Relaxed point defects in BaSr3Ti4O12 (P4/mmm)

Each is one defect in a periodic cell, named by the atoms that it adds and removes. Nearby atoms may have rearranged, and its site needn't be the most stable one. Unless it was free, the lattice is the bulk crystal's, which may come from another functional.

One O vacancy (Ba5O59Sr15Ti20), relaxed in r2SCAN:
99
Lattice="-3.9292 -7.8584 0 -7.8584 3.9292 0 7.8584 7.8584 -15.7161" pbc="T T T"
O 2.007 1.971 -15.684
O 5.898 5.846 -15.686
O -1.962 5.896 -15.668
O 1.919 5.888 -15.699
Ba 3.932 7.863 -15.713
O 1.961 9.867 -15.686
Ti -1.964 5.894 -13.873
O 1.971 -0.01 -13.693
Ti -1.959 1.958 -13.686
O 0.01 1.971 -13.691
Ti 1.963 1.961 -13.694
Ti 1.968 5.898 -13.666
O 3.918 5.888 -13.694
Ti 5.888 5.9 -13.686
O 1.957 7.867 -13.695
O 1.965 3.931 -13.647
O 0 9.823 -13.644
O 3.987 1.965 -13.504
O -1.965 3.989 -13.503
O -0.058 5.893 -13.504
O -1.964 7.797 -13.502
Sr -3.995 3.872 -11.751
O 1.921 -1.893 -11.747
Sr 0.001 0.001 -11.749
O -1.922 1.891 -11.747
O 1.89 1.922 -11.748
Sr 0.052 3.858 -11.75
Sr 3.878 3.999 -11.748
O 2.038 5.938 -11.749
Sr 0.067 7.916 -11.746
O -1.962 3.989 -9.989
O -3.869 5.892 -9.997
O -0.059 5.895 -9.992
O -1.967 7.798 -9.99
Ti -5.897 1.962 -9.812
O -3.93 1.965 -9.834
Ti -1.961 1.967 -9.812
Ti 1.97 1.963 -9.83
O 1.964 3.929 -9.837
Ti 1.957 5.896 -9.804
O -0.013 -1.971 -9.749
O -1.973 0.012 -9.747
O 1.972 -0.011 -9.748
O 0.013 1.971 -9.747
Ti -1.966 5.894 -9.643
O -2.068 -2.001 -7.878
Sr -0.004 -0.005 -7.867
O -5.86 1.86 -7.878
O 2.075 2.002 -7.882
O -2 2.07 -7.878
O -1.967 5.893 -7.867
Sr -0.031 -3.885 -7.83
Sr -3.894 0.037 -7.823
Sr -3.96 3.887 -7.832
Sr 0.03 3.897 -7.832
O -0.014 -1.964 -5.961
O -1.963 0.011 -5.968
O 0.016 1.963 -5.977
Ti 1.981 1.961 -5.96
O -5.893 3.917 -5.976
O -1.965 -3.932 -5.902
O -3.943 -1.954 -5.892
Ti -1.982 -1.961 -5.911
O -5.903 -0.009 -5.89
Ti -5.896 1.954 -5.914
O -3.927 1.965 -5.898
Ti -1.956 1.976 -5.915
O -1.954 3.942 -5.883
O -3.919 5.885 -5.89
Ti -5.896 -1.962 -5.804
Sr -3.93 -3.924 -3.961
O -1.963 -1.941 -3.967
Sr -7.859 0.02 -3.961
Sr -0.01 -0.013 -3.983
O -1.929 1.947 -3.968
O 1.95 1.934 -3.984
O -5.913 1.981 -3.968
Sr -3.922 3.906 -3.962
O -5.896 -1.956 -3.939
Sr -3.924 0.011 -3.945
O -1.968 -3.939 -2.063
Ti -9.822 -1.97 -2.128
O -3.917 -5.897 -2.033
O -5.893 -3.929 -2.041
O -7.869 -1.962 -2.045
Ti -5.902 -1.962 -1.976
O -3.936 -1.965 -2.027
Ti -1.969 -1.967 -2.025
O -5.896 0.01 -2.028
O -1.963 -0.006 -2.022
O -7.861 1.965 -2.035
Ti -5.895 1.972 -2.027
O -3.921 1.966 -2.047
Ti -1.95 1.96 -2.03
O -5.891 3.936 -2.035
Ba -7.838 -3.957 -0.009
Ba -3.947 -3.909 -0.008
Ba -7.84 0.027 -0.007
Ba -0.021 -0.024 -0.011
